Relaxed crystal structures

Mg3TiO5 (P63/mmc), relaxed in r2SCAN:
{"group": "P6_3/mmc", "cell": {"a": 3.179, "c": 21.327}, "sites": [["Mg", "2a", 0, 0, 0], ["Mg", "4f", "1/3", "2/3", 0.6114], ["Ti", "2b", 0, 0, 0.25], ["O", "2c", "1/3", "2/3", 0.25], ["O", "4e", 0, 0, 0.1621], ["O", "4f", "1/3", "2/3", 0.0556]]}

Mg3TiO5 (C2/m), relaxed in r2SCAN:
{"group": "C2/m", "cell": {"a": 5.231, "b": 14.63, "c": 5.173, "beta": 110.41}, "sites": [["Ti", "4g", 0, 0.1023, 0], ["Mg", "4g", 0, 0.3048, 0], ["Mg", "2b", 0, 0.5, 0], ["Mg", "4h", 0, 0.2049, 0.5], ["Mg", "2c", 0, 0, 0.5], ["O", "4i", 0.2141, 0, 0.2149], ["O", "8j", 0.226, 0.2018, 0.2354], ["O", "8j", 0.2276, 0.1001, 0.7727]]}

Mg3TiO5 (Pbam), relaxed in r2SCAN:
{"group": "Pbam", "cell": {"a": 9.758, "b": 12.492, "c": 2.898}, "sites": [["Mg", "2a", 0, 0, 0], ["Mg", "2d", 0, 0.5, 0.5], ["Mg", "4g", -0.0178, 0.2882, 0], ["Ti", "4h", 0.2299, 0.1192, 0.5], ["Mg", "4g", 0.2447, 0.3789, 0], ["O", "4h", 0.8552, 0.03, 0.5], ["O", "4g", 0.3573, 0.0623, 0], ["O", "4h", 0.3354, 0.2458, 0.5], ["O", "4g", 0.1053, 0.1513, 0], ["O", "4h", 0.0949, 0.3605, 0.5]]}

Mg3TiO5 (Cmcm), relaxed in r2SCAN:
{"group": "Cmcm", "cell": {"a": 29.475, "b": 8.497, "c": 5.936}, "sites": [["Mg", "4c", 0, 0.8858, 0.25], ["Mg", "4b", 0, 0.5, 0], ["Mg", "8g", 0.1008, 0.6199, 0.25], ["Mg", "8e", 0.1, 0, 0], ["Mg", "8e", 0.1989, 0, 0], ["Mg", "8e", 0.2003, 0.5, 0], ["Mg", "8g", 0.2544, 0.2499, 0.25], ["Ti", "8g", 0.0507, 0.2512, 0.25], ["Ti", "8g", 0.1524, 0.2581, 0.25], ["O", "8f", 0, 0.7472, 0.9751], ["O", "8g", 0.0535, 0.0224, 0.25], ["O", "8g", 0.0479, 0.4774, 0.25], ["O", "16h", 0.1007, 0.7534, 0.9733], ["O", "8g", 0.1539, 0.4799, 0.25], ["O", "8g", 0.1508, 0.0253, 0.25], ["O", "16h", 0.2007, 0.2507, 0.0188], ["O", "8g", 0.2493, -0.0002, 0.25]]}

Mg2TiO4 (P4122), no spin, relaxed in r2SCAN:
{"group": "P4_122", "cell": {"a": 5.979, "c": 8.394}, "sites": [["Mg", "4c", 0.2521, 0.2521, 0.375], ["Mg", "4a", 0, 0.2484, 0], ["Ti", "4b", 0.5, 0.2365, 0], ["O", "8d", -0.0265, 0.7373, 0.2522], ["O", "8d", 0.517, 0.2607, 0.2334]]}

Mg3TiO5 (P-1), relaxed in r2SCAN:
{"group": "P-1", "cell": {"a": 5.935, "b": 8.533, "c": 7.757, "alpha": 73.94, "beta": 78.81, "gamma": 89.42}, "sites": [["Mg", "2i", 0.2503, 0.874, -0.0005], ["Mg", "1c", 0, 0.5, 0], ["Mg", "1e", 0.5, 0.5, 0], ["Mg", "2i", 0.9028, 0.9014, 0.3904], ["Mg", "2i", 0.3975, 0.8974, 0.4087], ["Mg", "2i", 0.8994, 0.3994, 0.4036], ["Mg", "2i", 0.4026, 0.404, 0.388], ["Ti", "2i", 0.1996, 0.1896, 0.2054], ["Ti", "2i", 0.6975, 0.7072, 0.2062], ["O", "2i", 0.9713, 0.7452, 0.001], ["O", "2i", 0.5277, 0.7437, 0.001], ["O", "2i", 0.1994, 0.9671, 0.2108], ["O", "2i", 0.695, 0.9268, 0.2115], ["O", "2i", 0.1996, 0.4255, 0.2003], ["O", "2i", 0.7001, 0.4744, 0.2008], ["O", "2i", 0.9192, 0.1535, 0.3993], ["O", "2i", 0.3816, 0.1455, 0.3999], ["O", "2i", 0.4177, 0.6536, 0.4031], ["O", "2i", 0.8804, 0.646, 0.4025]]}

Mg3TiO5 (C2), relaxed in r2SCAN:
{"group": "C2", "cell": {"a": 10.321, "b": 5.993, "c": 24.272, "beta": 97.68}, "sites": [["Ti", "2a", 0, 0.5314, 0], ["Ti", "4c", 0.707, 0.0075, 0.1011], ["Ti", "4c", 0.6401, 0.2801, 0.1995], ["Ti", "4c", 0.0561, 0.7836, 0.4021], ["Ti", "2b", 0, 0.5, 0.5], ["Mg", "4c", 0.2489, 0.2702, -0.0005], ["Mg", "4c", 0.0231, 0.0186, 0.0754], ["Mg", "4c", 0.3747, 0.0198, 0.1264], ["Mg", "4c", 0.3991, 0.5244, 0.2015], ["Mg", "4c", 0.6435, 0.7666, 0.2012], ["Mg", "4c", 0.0997, 0.0139, 0.3008], ["Mg", "4c", 0.0997, 0.5003, 0.301], ["Mg", "4c", 0.3473, 0.2562, 0.3004], ["Mg", "4c", 0.3514, 0.758, 0.3009], ["Mg", "4c", 0.7994, 0.5217, 0.4003], ["Mg", "4c", 0.0555, 0.2667, 0.4], ["Mg", "4c", 0.8266, 0.0163, 0.471], ["O", "4c", 0.8333, 0.0214, 0.0521], ["O", "4c", 0.101, 0.2983, 0.0504], ["O", "4c", 0.1004, 0.7435, 0.0487], ["O", "4c", 0.3561, 0.0197, 0.0439], ["O", "4c", 0.5659, 0.0295, 0.1531], ["O", "4c", 0.288, 0.2936, 0.1495], ["O", "4c", 0.2843, 0.7481, 0.1511], ["O", "4c", 0.0541, 0.0056, 0.1572], ["O", "4c", 0.2408, -0.0056, 0.2496], ["O", "4c", 0.5096, 0.2676, 0.2497], ["O", "4c", 0.5022, 0.748, 0.2536], ["O", "4c", 0.7489, 0.0147, 0.2511], ["O", "4c", 0.9581, -0.0047, 0.3519], ["O", "4c", 0.6888, 0.2671, 0.3519], ["O", "4c", 0.697, 0.7479, 0.3482], ["O", "4c", 0.4503, 0.014, 0.3501], ["O", "4c", 0.6342, 0.0275, 0.4492], ["O", "4c", 0.9092, 0.2946, 0.4511], ["O", "4c", 0.9145, 0.7452, 0.4484], ["O", "4c", 0.144, 0.0044, 0.4453]]}

Mg3TiO5 (P3), relaxed in r2SCAN:
{"group": "P3", "cell": {"a": 5.121, "c": 11.762}, "sites": [["Ti", "1b", "1/3", "2/3", 0.103], ["Mg", "1c", "2/3", "1/3", 0.0772], ["Ti", "1c", "2/3", "1/3", 0.3087], ["Mg", "1a", 0, 0, 0.2421], ["Ti", "1a", 0, 0, 0.4867], ["Mg", "1b", "1/3", "2/3", 0.4566], ["Mg", "3d", 0.3453, 0.004, 0.6815], ["Mg", "3d", 0.3203, 0.3251, 0.8891], ["O", "3d", 0.0139, 0.3649, -0.0137], ["O", "3d", 0.3781, 0.3701, 0.1876], ["O", "3d", 0.3198, 0.0264, 0.3796], ["O", "3d", 0.2979, 0.323, 0.5769], ["O", "1a", 0, 0, 0.7848], ["O", "1b", "1/3", "2/3", 0.7791], ["O", "1c", "2/3", "1/3", 0.7789]]}

Mg3TiO5 (Cmme), relaxed in r2SCAN:
{"group": "Cmme", "cell": {"a": 29.472, "b": 5.936, "c": 8.498}, "sites": [["Mg", "4g", 0, 0.25, 0.8859], ["Mg", "4d", 0, 0, 0.5], ["Mg", "8n", 0.1007, 0.25, 0.62], ["Mg", "8h", 0.1001, 0, 0], ["Mg", "8h", 0.1992, 0, 0], ["Mg", "8i", 0.1999, 0, 0.5], ["Mg", "8n", 0.2544, 0.25, 0.2495], ["Ti", "8n", 0.0507, 0.25, 0.251], ["Ti", "8n", 0.1524, 0.25, 0.2576], ["O", "8m", 0, 0.9751, 0.7473], ["O", "8n", 0.0536, 0.25, 0.0223], ["O", "8n", 0.0479, 0.25, 0.4773], ["O", "16o", 0.1007, 0.9734, 0.7537], ["O", "8n", 0.1536, 0.25, 0.4794], ["O", "8n", 0.151, 0.25, 0.025], ["O", "16o", 0.2007, 0.0187, 0.2501], ["O", "4e", 0.25, 0.25, 0], ["O", "4f", 0.25, 0.25, 0.5]]}

Mg3TiO5 (R-3m), relaxed in r2SCAN:
{"group": "R-3m", "cell": {"a": 5.953, "c": 72.308}, "sites": [["Mg", "9e", 0.5, 0, 0], ["Mg", "6c", 0, 0, 0.3], ["Mg", "18h", 0.8347, 0.1653, 0.0662], ["Mg", "18h", 0.4999, 0.5001, 0.1], ["Mg", "18h", 0.165, 0.835, 0.1338], ["Mg", "3b", 0, 0, 0.5], ["Ti", "6c", 0, 0, 0.0246], ["Ti", "6c", 0, 0, 0.3754], ["Ti", "6c", 0, 0, 0.1], ["Ti", "6c", 0, 0, 0.1758], ["O", "18h", 0.8308, 0.1692, 0.0165], ["O", "6c", 0, 0, 0.3499], ["O", "18h", 0.5025, 0.4975, 0.0502], ["O", "6c", 0, 0, 0.05], ["O", "18h", 0.1544, 0.8456, 0.0844], ["O", "6c", 0, 0, 0.2501], ["O", "18h", 0.8456, 0.1544, 0.1156], ["O", "6c", 0, 0, 0.4502], ["O", "18h", 0.4971, 0.5029, 0.1497], ["O", "6c", 0, 0, 0.1503]]}

Mg3TiO5 (R-3m), relaxed in r2SCAN+rVV10:
{"group": "R-3m", "cell": {"a": 5.94, "c": 72.135}, "sites": [["Mg", "9e", 0.5, 0, 0], ["Mg", "6c", 0, 0, 0.3], ["Mg", "18h", 0.8346, 0.1654, 0.0662], ["Mg", "18h", 0.4999, 0.5001, 0.1], ["Mg", "18h", 0.165, 0.835, 0.1338], ["Mg", "3b", 0, 0, 0.5], ["Ti", "6c", 0, 0, 0.0246], ["Ti", "6c", 0, 0, 0.3754], ["Ti", "6c", 0, 0, 0.1], ["Ti", "6c", 0, 0, 0.1758], ["O", "18h", 0.8306, 0.1694, 0.0164], ["O", "6c", 0, 0, 0.3499], ["O", "18h", 0.5027, 0.4973, 0.0502], ["O", "6c", 0, 0, 0.05], ["O", "18h", 0.1547, 0.8453, 0.0844], ["O", "6c", 0, 0, 0.2501], ["O", "18h", 0.8453, 0.1547, 0.1157], ["O", "6c", 0, 0, 0.4501], ["O", "18h", 0.4969, 0.5031, 0.1497], ["O", "6c", 0, 0, 0.1503]]}

Mg3TiO5 (C2/c), relaxed in r2SCAN:
{"group": "C2/c", "cell": {"a": 13.061, "b": 14.711, "c": 9.758, "beta": 128.43}, "sites": [["Mg", "4e", 0, 0.0421, 0.25], ["Mg", "4e", 0, 0.2523, 0.25], ["Mg", "4e", 0, 0.4525, 0.25], ["Mg", "4e", 0, 0.851, 0.25], ["Mg", "8f", 0.1256, 0.1528, 0.1152], ["Mg", "8f", 0.1274, 0.2526, 0.6326], ["Mg", "8f", 0.1267, 0.4521, 0.6319], ["Mg", "8f", 0.1284, 0.0439, 0.629], ["Ti", "8f", 0.156, 0.3527, 0.9729], ["Ti", "8f", 0.2469, 0.3585, 0.4883], ["O", "8f", 0.0481, 0.0526, 0.9314], ["O", "8f", 0.0582, 0.2519, 0.9368], ["O", "8f", 0.0584, 0.4532, 0.938], ["O", "8f", 0.0712, 0.1515, 0.4417], ["O", "8f", 0.0816, 0.3515, 0.443], ["O", "8f", 0.1866, 0.0622, 0.3095], ["O", "8f", 0.1872, 0.1502, 0.8101], ["O", "8f", 0.1883, 0.3508, 0.814], ["O", "8f", 0.1912, 0.4459, 0.32], ["O", "8f", 0.1927, 0.2474, 0.33]]}
